Relaxed surfaces of S9LiCd3Zn3InMg (Pm)

Miller indices refer to the conventional cell with roughly a = 6.9 Å, b = 4.0 Å, c = 29.3 Å, beta = 89.8°. A slab's termination, or an adsorbate's site, needn't be the most stable one. Unless it was free, the lattice is the bulk crystal's, which may come from another functional.

A (001) slab (6 Cd, 2 In, 2 Li, 2 Mg, 18 S and 6 Zn atoms), relaxed in r2SCAN+rVV10 with the first 20 atoms held:
36
Lattice="3.9649 0 0 0 6.9283 0 0 0 40.4583" pbc="T T F"
S 1.982 3.326 13.651
S 0 0.073 13.904
Zn 1.982 1.168 14.552
Cd 0 4.565 14.604
S 1.982 1.304 16.878
S 0 4.565 17.141
Zn 1.982 3.447 17.786
Cd 0 0.126 17.899
Li 0 4.283 19.863
S 1.982 3.081 20.071
S 0 6.545 20.355
Li 1.982 0.818 20.561
Cd 1.982 3.59 22.525
Zn 0 6.912 22.64
S 1.982 1.102 23.287
S 0 4.768 23.548
Cd 1.982 1.108 25.823
Zn 0 4.634 25.87
S 1.982 3.543 26.53
S 0 6.791 26.768
S 1.982 3.381 7.193
S 0 6.869 7.244
Mg 1.982 1.065 8.017
In 0 4.586 8.038
S 1.982 1.227 10.475
S 0 4.474 10.602
Zn 1.982 3.369 11.318
Cd 0 6.917 11.376
Cd 1.982 3.476 29.062
Zn 0 6.844 29.096
S 1.982 1.023 29.805
S 0 4.713 29.973
In 1.982 1.028 32.367
Mg 0 4.652 32.44
S 0 2.29 33.118
S 1.982 5.724 33.291

A (001) slab (12 Cd, 4 In, 4 Li, 4 Mg, 36 S and 12 Zn atoms), relaxed in r2SCAN+rVV10 with the first 40 atoms held:
72
Lattice="3.9649 0 0 0 6.9283 0 0 0 69.5475" pbc="T T F"
Li 0 4.283 19.863
S 1.982 3.081 20.071
S 0 6.545 20.355
Li 1.982 0.818 20.561
Cd 1.982 3.59 22.525
Zn 0 6.912 22.64
S 1.982 1.102 23.287
S 0 4.768 23.548
Cd 1.982 1.108 25.823
Zn 0 4.634 25.87
S 1.982 3.543 26.53
S 0 6.791 26.768
Cd 1.982 3.469 29.059
Zn 0 6.843 29.098
S 1.982 1.021 29.814
S 0 4.706 29.963
In 1.982 1.025 32.379
Mg 0 4.641 32.423
S 0 2.288 33.134
S 1.982 5.71 33.268
S 1.982 3.475 36.279
S 0 0.054 36.352
Mg 1.982 1.169 37.125
In 0 4.692 37.114
S 1.982 1.334 39.577
S 0 4.579 39.682
Zn 1.982 3.479 40.406
Cd 0 0.09 40.465
S 1.982 3.435 42.74
S 0 0.182 42.993
Zn 1.982 1.277 43.642
Cd 0 4.673 43.693
S 1.982 1.413 45.967
S 0 4.674 46.23
Zn 1.982 3.556 46.875
Cd 0 0.235 46.988
Li 0 4.391 48.952
S 1.982 3.189 49.16
S 0 6.654 49.444
Li 1.982 0.927 49.65
S 1.982 3.381 7.193
S 0 6.869 7.244
Mg 1.982 1.065 8.017
In 0 4.586 8.038
S 1.982 1.227 10.475
S 0 4.474 10.602
Zn 1.982 3.369 11.318
Cd 0 6.917 11.376
S 1.982 3.326 13.651
S 0 0.073 13.904
Zn 1.982 1.168 14.552
Cd 0 4.565 14.604
S 1.982 1.304 16.878
S 0 4.565 17.141
Zn 1.982 3.447 17.786
Cd 0 0.126 17.899
Cd 1.982 3.699 51.615
Zn 0 0.093 51.729
S 1.982 1.211 52.376
S 0 4.877 52.637
Cd 1.982 1.217 54.912
Zn 0 4.743 54.96
S 1.982 3.652 55.619
S 0 6.9 55.857
Zn 0 0.025 58.186
Cd 1.982 3.585 58.151
S 1.982 1.132 58.895
S 0 4.822 59.063
In 1.982 1.137 61.456
Mg 0 4.761 61.529
S 0 2.399 62.207
S 1.982 5.833 62.38
